Relaxed structures from a DFT study of cyclo[C(C)CHCHCHCH] adsorbed on Ir(111)

They can include metastable forms and reference structures, such as a clean host or a free molecule. Learned potentials proposed many of the starting structures, and made any amorphous part.

A slab (C6H4Ir96), relaxed in rev-vdW-DF2 with the first 64 atoms held:
106
Lattice="10.9144 0 0 -5.4572 9.4522 0 0 0 27.5" pbc="T T F"
Ir 1.364 0.788 6
Ir 4.093 0.788 6
Ir 6.822 0.788 6
Ir 9.55 0.788 6
Ir 0 3.151 6
Ir 2.729 3.151 6
Ir 5.457 3.151 6
Ir 8.186 3.151 6
Ir -1.364 5.514 6
Ir 1.364 5.514 6
Ir 4.093 5.514 6
Ir 6.822 5.514 6
Ir -2.729 7.877 6
Ir 0 7.877 6
Ir 2.729 7.877 6
Ir 5.457 7.877 6
Ir 0 0 8.228
Ir 2.729 0 8.228
Ir 5.457 0 8.228
Ir 8.186 0 8.228
Ir -1.364 2.363 8.228
Ir 1.364 2.363 8.228
Ir 4.093 2.363 8.228
Ir 6.822 2.363 8.228
Ir -2.729 4.726 8.228
Ir 0 4.726 8.228
Ir 2.729 4.726 8.228
Ir 5.457 4.726 8.228
Ir -4.093 7.089 8.228
Ir -1.364 7.089 8.228
Ir 1.364 7.089 8.228
Ir 4.093 7.089 8.228
Ir 0 1.575 10.456
Ir 2.729 1.575 10.456
Ir 5.457 1.575 10.456
Ir 8.186 1.575 10.456
Ir -1.364 3.938 10.456
Ir 1.364 3.938 10.456
Ir 4.093 3.938 10.456
Ir 6.822 3.938 10.456
Ir -2.729 6.301 10.456
Ir 0 6.301 10.456
Ir 2.729 6.301 10.456
Ir 5.457 6.301 10.456
Ir -4.093 8.665 10.456
Ir -1.364 8.665 10.456
Ir 1.364 8.665 10.456
Ir 4.093 8.665 10.456
Ir 1.364 0.788 12.684
Ir 4.093 0.788 12.684
Ir 6.822 0.788 12.684
Ir 9.55 0.788 12.684
Ir 0 3.151 12.684
Ir 2.729 3.151 12.684
Ir 5.457 3.151 12.684
Ir 8.186 3.151 12.684
Ir -1.364 5.514 12.684
Ir 1.364 5.514 12.684
Ir 4.093 5.514 12.684
Ir 6.822 5.514 12.684
Ir -2.729 7.877 12.684
Ir 0 7.877 12.684
Ir 2.729 7.877 12.684
Ir 5.457 7.877 12.684
Ir 5.457 0.006 14.889
Ir -1.356 2.365 14.89
Ir 1.379 2.378 14.917
Ir 4.101 2.382 14.916
Ir 6.83 2.376 14.906
Ir 0.013 4.718 14.912
Ir 2.736 4.73 14.885
Ir 5.467 4.727 14.91
Ir 8.174 4.714 14.915
Ir -1.37 7.071 14.896
Ir 1.363 7.076 14.881
Ir 4.103 7.066 14.92
Ir 6.801 7.068 14.921
Ir -2.733 9.448 14.889
Ir 2.733 9.448 14.895
Ir 5.457 9.444 14.897
Ir 2.735 1.511 17.074
Ir 5.484 1.508 17.055
Ir 0.018 1.574 17.084
Ir 8.216 1.557 17.078
Ir -1.334 3.916 17.088
Ir -2.689 6.305 17.064
Ir -0.031 6.32 17.068
Ir 2.691 6.381 17.109
Ir -4.086 8.67 17.074
Ir -1.355 8.652 17.075
Ir 1.371 8.66 17.074
Ir 4.099 8.69 17.073
Ir 1.352 3.909 17.222
Ir 4.16 3.862 17.153
Ir 6.872 3.893 17.2
Ir 5.513 6.335 17.287
C 2.699 4.827 18.388
C 4.817 3.64 19.235
C 3.924 4.788 19.163
C 6.231 4.144 19.254
C 6.121 5.628 19.336
C 4.749 6.028 19.294
H 4.535 2.657 19.612
H 4.333 6.937 19.729
H 6.922 6.237 19.756
H 6.952 3.649 19.912

A slab (C6H4Ir96), relaxed in rev-vdW-DF2 with the first 64 atoms held:
106
Lattice="10.9144 0 0 -5.4572 9.4522 0 0 0 27.5" pbc="T T F"
Ir 1.364 0.788 6
Ir 4.093 0.788 6
Ir 6.822 0.788 6
Ir 9.55 0.788 6
Ir 0 3.151 6
Ir 2.729 3.151 6
Ir 5.457 3.151 6
Ir 8.186 3.151 6
Ir -1.364 5.514 6
Ir 1.364 5.514 6
Ir 4.093 5.514 6
Ir 6.822 5.514 6
Ir -2.729 7.877 6
Ir 0 7.877 6
Ir 2.729 7.877 6
Ir 5.457 7.877 6
Ir 0 0 8.228
Ir 2.729 0 8.228
Ir 5.457 0 8.228
Ir 8.186 0 8.228
Ir -1.364 2.363 8.228
Ir 1.364 2.363 8.228
Ir 4.093 2.363 8.228
Ir 6.822 2.363 8.228
Ir -2.729 4.726 8.228
Ir 0 4.726 8.228
Ir 2.729 4.726 8.228
Ir 5.457 4.726 8.228
Ir -4.093 7.089 8.228
Ir -1.364 7.089 8.228
Ir 1.364 7.089 8.228
Ir 4.093 7.089 8.228
Ir 0 1.575 10.456
Ir 2.729 1.575 10.456
Ir 5.457 1.575 10.456
Ir 8.186 1.575 10.456
Ir -1.364 3.938 10.456
Ir 1.364 3.938 10.456
Ir 4.093 3.938 10.456
Ir 6.822 3.938 10.456
Ir -2.729 6.301 10.456
Ir 0 6.301 10.456
Ir 2.729 6.301 10.456
Ir 5.457 6.301 10.456
Ir -4.093 8.665 10.456
Ir -1.364 8.665 10.456
Ir 1.364 8.665 10.456
Ir 4.093 8.665 10.456
Ir 1.364 0.788 12.684
Ir 4.093 0.788 12.684
Ir 6.822 0.788 12.684
Ir 9.55 0.788 12.684
Ir 0 3.151 12.684
Ir 2.729 3.151 12.684
Ir 5.457 3.151 12.684
Ir 8.186 3.151 12.684
Ir -1.364 5.514 12.684
Ir 1.364 5.514 12.684
Ir 4.093 5.514 12.684
Ir 6.822 5.514 12.684
Ir -2.729 7.877 12.684
Ir 0 7.877 12.684
Ir 2.729 7.877 12.684
Ir 5.457 7.877 12.684
Ir 2.742 0.009 14.919
Ir 5.462 0.001 14.893
Ir -1.355 2.356 14.887
Ir 1.388 2.358 14.9
Ir 4.093 2.363 14.905
Ir 6.818 2.358 14.897
Ir 0.024 4.728 14.896
Ir 2.755 4.715 14.937
Ir 5.442 4.712 14.92
Ir 8.185 4.724 14.894
Ir -4.091 7.085 14.892
Ir -1.344 7.091 14.884
Ir 1.367 7.103 14.914
Ir 4.092 7.08 14.894
Ir 2.712 9.44 14.912
Ir 5.457 9.448 14.902
Ir 6.886 3.972 17.047
Ir 0.015 1.567 17.076
Ir 5.53 1.646 17.123
Ir 8.268 1.584 17.062
Ir -1.344 3.931 17.074
Ir 1.349 3.942 17.07
Ir -2.716 6.292 17.075
Ir 0.012 6.252 17.074
Ir 2.736 6.327 17.1
Ir 5.461 6.318 17.078
Ir -4.115 8.637 17.079
Ir -1.44 8.586 17.128
Ir 4.084 8.658 17.093
Ir 2.711 1.542 17.151
Ir 4.09 3.962 17.322
Ir 1.376 8.656 17.257
C -0.157 9.408 18.399
C 4.855 1.151 19.112
C 3.41 1.616 19.166
C 5.719 2.31 19.242
C 3.498 3.093 19.338
C 4.867 3.519 19.363
H 6.756 2.273 19.576
H 2.721 1.06 19.812
H 2.68 3.663 19.776
H 5.219 4.428 19.852

A slab (C6H4Ir96), relaxed in rev-vdW-DF2 with the first 64 atoms held:
106
Lattice="10.9144 0 0 -5.4572 9.4522 0 0 0 27.5" pbc="T T F"
Ir 1.364 0.788 6
Ir 4.093 0.788 6
Ir 6.822 0.788 6
Ir 9.55 0.788 6
Ir 0 3.151 6
Ir 2.729 3.151 6
Ir 5.457 3.151 6
Ir 8.186 3.151 6
Ir -1.364 5.514 6
Ir 1.364 5.514 6
Ir 4.093 5.514 6
Ir 6.822 5.514 6
Ir -2.729 7.877 6
Ir 0 7.877 6
Ir 2.729 7.877 6
Ir 5.457 7.877 6
Ir 0 0 8.228
Ir 2.729 0 8.228
Ir 5.457 0 8.228
Ir 8.186 0 8.228
Ir -1.364 2.363 8.228
Ir 1.364 2.363 8.228
Ir 4.093 2.363 8.228
Ir 6.822 2.363 8.228
Ir -2.729 4.726 8.228
Ir 0 4.726 8.228
Ir 2.729 4.726 8.228
Ir 5.457 4.726 8.228
Ir -4.093 7.089 8.228
Ir -1.364 7.089 8.228
Ir 1.364 7.089 8.228
Ir 4.093 7.089 8.228
Ir 0 1.575 10.456
Ir 2.729 1.575 10.456
Ir 5.457 1.575 10.456
Ir 8.186 1.575 10.456
Ir -1.364 3.938 10.456
Ir 1.364 3.938 10.456
Ir 4.093 3.938 10.456
Ir 6.822 3.938 10.456
Ir -2.729 6.301 10.456
Ir 0 6.301 10.456
Ir 2.729 6.301 10.456
Ir 5.457 6.301 10.456
Ir -4.093 8.665 10.456
Ir -1.364 8.665 10.456
Ir 1.364 8.665 10.456
Ir 4.093 8.665 10.456
Ir 1.364 0.788 12.684
Ir 4.093 0.788 12.684
Ir 6.822 0.788 12.684
Ir 9.55 0.788 12.684
Ir 0 3.151 12.684
Ir 2.729 3.151 12.684
Ir 5.457 3.151 12.684
Ir 8.186 3.151 12.684
Ir -1.364 5.514 12.684
Ir 1.364 5.514 12.684
Ir 4.093 5.514 12.684
Ir 6.822 5.514 12.684
Ir -2.729 7.877 12.684
Ir 0 7.877 12.684
Ir 2.729 7.877 12.684
Ir 5.457 7.877 12.684
Ir 2.733 0.017 14.912
Ir -1.353 2.364 14.891
Ir 1.376 2.376 14.919
Ir 4.091 2.364 14.895
Ir 6.823 2.362 14.89
Ir -2.727 4.733 14.89
Ir 0.013 4.733 14.91
Ir 2.733 4.723 14.905
Ir 5.456 4.731 14.876
Ir -4.095 7.095 14.897
Ir -1.354 7.088 14.916
Ir 1.361 7.065 14.923
Ir 4.067 7.065 14.934
Ir -5.451 9.449 14.892
Ir -0.001 9.444 14.903
Ir 2.729 9.435 14.887
Ir -0.037 1.534 17.076
Ir 5.518 1.536 17.078
Ir 8.203 1.561 17.076
Ir -1.418 3.919 17.055
Ir 4.195 3.87 17.13
Ir 6.825 3.938 17.071
Ir -2.738 6.299 17.075
Ir 5.489 6.288 17.067
Ir -4.085 8.669 17.078
Ir -1.371 8.677 17.082
Ir 1.371 8.689 17.069
Ir 4.111 8.665 17.073
Ir 2.737 1.535 17.25
Ir 1.286 3.948 17.18
Ir -0.03 6.305 17.174
Ir 2.773 6.342 17.27
C 2.851 3.146 18.441
C 2.186 4.205 19.166
C 0.746 4.411 19.249
C 2.85 5.542 19.285
C 0.485 5.886 19.25
C 1.821 6.529 19.331
H 0.032 3.681 19.631
H 3.842 5.636 19.729
H 1.952 7.535 19.731
H -0.317 6.282 19.881

A slab (C6H4Ir96), relaxed in rev-vdW-DF2 with the first 64 atoms held:
106
Lattice="10.9144 0 0 -5.4572 9.4522 0 0 0 27.5" pbc="T T F"
Ir 1.364 0.788 6
Ir 4.093 0.788 6
Ir 6.822 0.788 6
Ir 9.55 0.788 6
Ir 0 3.151 6
Ir 2.729 3.151 6
Ir 5.457 3.151 6
Ir 8.186 3.151 6
Ir -1.364 5.514 6
Ir 1.364 5.514 6
Ir 4.093 5.514 6
Ir 6.822 5.514 6
Ir -2.729 7.877 6
Ir 0 7.877 6
Ir 2.729 7.877 6
Ir 5.457 7.877 6
Ir 0 0 8.228
Ir 2.729 0 8.228
Ir 5.457 0 8.228
Ir 8.186 0 8.228
Ir -1.364 2.363 8.228
Ir 1.364 2.363 8.228
Ir 4.093 2.363 8.228
Ir 6.822 2.363 8.228
Ir -2.729 4.726 8.228
Ir 0 4.726 8.228
Ir 2.729 4.726 8.228
Ir 5.457 4.726 8.228
Ir -4.093 7.089 8.228
Ir -1.364 7.089 8.228
Ir 1.364 7.089 8.228
Ir 4.093 7.089 8.228
Ir 0 1.575 10.456
Ir 2.729 1.575 10.456
Ir 5.457 1.575 10.456
Ir 8.186 1.575 10.456
Ir -1.364 3.938 10.456
Ir 1.364 3.938 10.456
Ir 4.093 3.938 10.456
Ir 6.822 3.938 10.456
Ir -2.729 6.301 10.456
Ir 0 6.301 10.456
Ir 2.729 6.301 10.456
Ir 5.457 6.301 10.456
Ir -4.093 8.665 10.456
Ir -1.364 8.665 10.456
Ir 1.364 8.665 10.456
Ir 4.093 8.665 10.456
Ir 1.364 0.788 12.684
Ir 4.093 0.788 12.684
Ir 6.822 0.788 12.684
Ir 9.55 0.788 12.684
Ir 0 3.151 12.684
Ir 2.729 3.151 12.684
Ir 5.457 3.151 12.684
Ir 8.186 3.151 12.684
Ir -1.364 5.514 12.684
Ir 1.364 5.514 12.684
Ir 4.093 5.514 12.684
Ir 6.822 5.514 12.684
Ir -2.729 7.877 12.684
Ir 0 7.877 12.684
Ir 2.729 7.877 12.684
Ir 5.457 7.877 12.684
Ir 5.461 0.004 14.896
Ir 8.183 0.004 14.913
Ir 1.359 2.357 14.889
Ir 4.104 2.362 14.893
Ir 6.829 2.361 14.91
Ir 9.533 2.356 14.898
Ir -0.019 4.728 14.894
Ir 2.733 4.724 14.896
Ir 5.479 4.714 14.911
Ir 8.162 4.712 14.94
Ir -4.08 7.081 14.897
Ir -1.356 7.102 14.917
Ir 1.357 7.092 14.88
Ir 4.1 7.084 14.895
Ir -5.452 9.448 14.9
Ir -2.704 9.448 14.911
Ir 4.053 3.978 17.048
Ir 0.003 1.569 17.077
Ir 2.667 1.589 17.06
Ir 5.4 1.648 17.122
Ir -1.329 3.938 17.067
Ir 1.363 3.931 17.072
Ir -2.716 6.326 17.095
Ir 0.011 6.251 17.074
Ir 2.738 6.287 17.081
Ir 5.479 6.318 17.079
Ir 1.468 8.579 17.129
Ir 4.14 8.635 17.078
Ir -4.057 8.656 17.088
Ir 8.229 1.531 17.156
Ir 6.852 3.957 17.328
Ir -1.349 8.658 17.257
C 0.19 9.409 18.394
C 6.081 1.154 19.11
C 7.524 1.625 19.165
C 5.21 2.307 19.244
C 7.428 3.103 19.336
C 6.056 3.52 19.368
H 4.175 2.263 19.582
H 8.21 1.075 19.82
H 8.242 3.677 19.78
H 5.7 4.428 19.853

A slab (C6H4Ir96), relaxed in rev-vdW-DF2 with the first 64 atoms held:
106
Lattice="10.9144 0 0 -5.4572 9.4522 0 0 0 27.5" pbc="T T F"
Ir 1.364 0.788 6
Ir 4.093 0.788 6
Ir 6.822 0.788 6
Ir 9.55 0.788 6
Ir 0 3.151 6
Ir 2.729 3.151 6
Ir 5.457 3.151 6
Ir 8.186 3.151 6
Ir -1.364 5.514 6
Ir 1.364 5.514 6
Ir 4.093 5.514 6
Ir 6.822 5.514 6
Ir -2.729 7.877 6
Ir 0 7.877 6
Ir 2.729 7.877 6
Ir 5.457 7.877 6
Ir 0 0 8.228
Ir 2.729 0 8.228
Ir 5.457 0 8.228
Ir 8.186 0 8.228
Ir -1.364 2.363 8.228
Ir 1.364 2.363 8.228
Ir 4.093 2.363 8.228
Ir 6.822 2.363 8.228
Ir -2.729 4.726 8.228
Ir 0 4.726 8.228
Ir 2.729 4.726 8.228
Ir 5.457 4.726 8.228
Ir -4.093 7.089 8.228
Ir -1.364 7.089 8.228
Ir 1.364 7.089 8.228
Ir 4.093 7.089 8.228
Ir 0 1.575 10.456
Ir 2.729 1.575 10.456
Ir 5.457 1.575 10.456
Ir 8.186 1.575 10.456
Ir -1.364 3.938 10.456
Ir 1.364 3.938 10.456
Ir 4.093 3.938 10.456
Ir 6.822 3.938 10.456
Ir -2.729 6.301 10.456
Ir 0 6.301 10.456
Ir 2.729 6.301 10.456
Ir 5.457 6.301 10.456
Ir -4.093 8.665 10.456
Ir -1.364 8.665 10.456
Ir 1.364 8.665 10.456
Ir 4.093 8.665 10.456
Ir 1.364 0.788 12.684
Ir 4.093 0.788 12.684
Ir 6.822 0.788 12.684
Ir 9.55 0.788 12.684
Ir 0 3.151 12.684
Ir 2.729 3.151 12.684
Ir 5.457 3.151 12.684
Ir 8.186 3.151 12.684
Ir -1.364 5.514 12.684
Ir 1.364 5.514 12.684
Ir 4.093 5.514 12.684
Ir 6.822 5.514 12.684
Ir -2.729 7.877 12.684
Ir 0 7.877 12.684
Ir 2.729 7.877 12.684
Ir 5.457 7.877 12.684
Ir 0.012 0.014 14.891
Ir 2.743 0.018 14.906
Ir 5.455 -0.001 14.876
Ir 8.187 0.004 14.893
Ir -1.356 2.374 14.903
Ir 1.393 2.377 14.929
Ir 4.099 2.367 14.896
Ir 6.821 2.364 14.902
Ir 2.726 4.721 14.903
Ir 5.459 4.712 14.914
Ir 8.174 4.711 14.919
Ir -4.083 7.088 14.89
Ir -1.367 7.082 14.898
Ir 1.357 7.084 14.887
Ir 4.098 7.084 14.888
Ir 0.024 4.704 14.951
Ir 2.707 6.38 17.044
Ir 2.751 1.549 17.138
Ir 5.54 1.509 17.136
Ir 8.246 1.548 17.085
Ir -0.01 1.561 17.073
Ir -1.396 3.933 17.097
Ir 4.047 4.061 17.149
Ir -2.737 6.295 17.082
Ir -0.015 6.322 17.078
Ir 5.491 6.373 17.066
Ir -4.072 8.672 17.069
Ir -1.346 8.655 17.067
Ir 1.359 8.67 17.072
Ir 4.117 8.668 17.076
Ir 6.827 3.935 17.277
Ir 1.331 3.963 17.331
C 5.418 2.992 18.436
C 4.149 3.204 19.116
C 3.033 2.176 19.161
C 1.793 2.976 19.341
C 3.567 4.526 19.258
C 2.094 4.376 19.377
H 4.11 5.402 19.612
H 3.176 1.29 19.79
H 0.887 2.543 19.762
H 1.473 5.123 19.872
